Relaxed structures: MgCd2Be2Te5

Shear strain was applied to MgCd2Be2Te5 between [001] and [110]. The strain is the decrease of the right angle between them, in hundredths of a radian. Indices refer to the conventional cell of the ordered crystal (I-4m2). Only the atoms relaxed in the strained cells.

MgCd2Be2Te5 (I-4m2), relaxed in mBEEF (VASP):
{"group": "I-4m2", "cell": {"a": 4.308, "c": 31.696}, "sites": [["Be", "4e", 0, 0, 0.2081], ["Cd", "4e", 0, 0, 0.3896], ["Mg", "2a", 0, 0, 0], ["Te", "2c", 0, 0.5, 0.25], ["Te", "4f", 0, 0.5, 0.054], ["Te", "4f", 0, 0.5, 0.6673]]}

MgCd2Be2Te5 (I-4m2), +1.12% shear strain between [001] and [110], relaxed in r2SCAN (our DFT code):
{"group": "C2", "cell": {"a": 6.106, "b": 6.106, "c": 16.106, "beta": 100.28}, "sites": [["Be", "4c", 0.2094, 0.9997, 0.4161], ["Cd", "4c", 0.1136, 0.502, 0.2212], ["Mg", "2a", 0, 0.0017, 0], ["Te", "2b", 0, 0.7497, 0.5], ["Te", "4c", 0.0803, 0.2496, 0.6655], ["Te", "4c", 0.1944, 0.748, 0.8916]]}

MgCd2Be2Te5 (I-4m2), +1.12% shear strain between [001] and [110], relaxed in PBEsol (our DFT code):
{"group": "C2", "cell": {"a": 6.053, "b": 6.052, "c": 15.953, "beta": 100.29}, "sites": [["Be", "4c", 0.2097, 0, 0.4166], ["Cd", "4c", 0.1148, 0.5015, 0.2224], ["Mg", "2a", 0, 0.0026, 0], ["Te", "2b", 0, 0.7497, 0.5], ["Te", "4c", 0.0797, 0.2496, 0.6644], ["Te", "4c", 0.1926, 0.7478, 0.8901]]}

MgCd2Be2Te5 (I-4m2), +1.12% shear strain between [001] and [110], relaxed in mBEEF (VASP):
{"group": "C2", "cell": {"a": 6.092, "b": 6.092, "c": 16.104, "beta": 100.26}, "sites": [["Be", "4c", 0.2091, 0.9998, 0.4162], ["Cd", "4c", 0.1115, 0.5012, 0.2207], ["Mg", "2a", 0, 0.0023, 0], ["Te", "2b", 0, 0.7497, 0.5], ["Te", "4c", 0.0814, 0.2491, 0.6654], ["Te", "4c", 0.1949, 0.7489, 0.892]]}

MgCd2Be2Te5 (I-4m2), +2.25% shear strain between [001] and [110], relaxed in r2SCAN (our DFT code):
{"group": "C2", "cell": {"a": 6.106, "b": 6.106, "c": 16.073, "beta": 99.66}, "sites": [["Be", "4c", 0.2108, 0.9994, 0.4161], ["Cd", "4c", 0.1166, 0.5039, 0.2211], ["Mg", "2a", 0, 0.0036, 0], ["Te", "2b", 0, 0.7493, 0.5], ["Te", "4c", 0.0779, 0.2491, 0.6655], ["Te", "4c", 0.1928, 0.746, 0.8916]]}

MgCd2Be2Te5 (I-4m2), +2.25% shear strain between [001] and [110], relaxed in PBEsol (our DFT code):
{"group": "C2", "cell": {"a": 6.053, "b": 6.052, "c": 15.92, "beta": 99.67}, "sites": [["Be", "4c", 0.2111, 0.9998, 0.4166], ["Cd", "4c", 0.1185, 0.5029, 0.2223], ["Mg", "2a", 0, 0.0055, 0], ["Te", "2b", 0, 0.7494, 0.5], ["Te", "4c", 0.0771, 0.2491, 0.6644], ["Te", "4c", 0.19, 0.7457, 0.8901]]}

MgCd2Be2Te5 (I-4m2), +2.25% shear strain between [001] and [110], relaxed in mBEEF (VASP):
{"group": "C2", "cell": {"a": 6.093, "b": 6.092, "c": 16.071, "beta": 99.63}, "sites": [["Be", "4c", 0.2106, 0.0004, 0.4162], ["Cd", "4c", 0.1171, 0.5019, 0.2208], ["Mg", "2a", 0, 0.0044, 0], ["Te", "2b", 0, 0.7502, 0.5], ["Te", "4c", 0.0786, 0.2494, 0.6654], ["Te", "4c", 0.1918, 0.7459, 0.892]]}

MgCd2Be2Te5 (I-4m2), +3.38% shear strain between [001] and [110], relaxed in r2SCAN (our DFT code):
{"group": "C2", "cell": {"a": 6.107, "b": 6.106, "c": 16.04, "beta": 99.03}, "sites": [["Be", "4c", 0.2121, 0.9992, 0.4161], ["Cd", "4c", 0.1194, 0.506, 0.2211], ["Mg", "2a", 0, 0.0051, 0], ["Te", "2b", 0, 0.749, 0.5], ["Te", "4c", 0.0756, 0.2487, 0.6655], ["Te", "4c", 0.1915, 0.744, 0.8916]]}

MgCd2Be2Te5 (I-4m2), +3.38% shear strain between [001] and [110], relaxed in PBEsol (our DFT code):
{"group": "C2", "cell": {"a": 6.053, "b": 6.052, "c": 15.888, "beta": 99.04}, "sites": [["Be", "4c", 0.2126, 0.9996, 0.4166], ["Cd", "4c", 0.1222, 0.5044, 0.2223], ["Mg", "2a", 0, 0.0084, 0], ["Te", "2b", 0, 0.749, 0.5], ["Te", "4c", 0.0745, 0.2486, 0.6645], ["Te", "4c", 0.1876, 0.7437, 0.8902]]}

MgCd2Be2Te5 (I-4m2), +3.38% shear strain between [001] and [110], relaxed in mBEEF (VASP):
{"group": "C2", "cell": {"a": 6.093, "b": 6.092, "c": 16.038, "beta": 99.01}, "sites": [["Be", "4c", 0.2121, 0.9997, 0.4162], ["Cd", "4c", 0.1209, 0.5049, 0.2208], ["Mg", "2a", 0, 0.0052, 0], ["Te", "2b", 0, 0.7495, 0.5], ["Te", "4c", 0.0755, 0.2493, 0.6654], ["Te", "4c", 0.1907, 0.7438, 0.892]]}
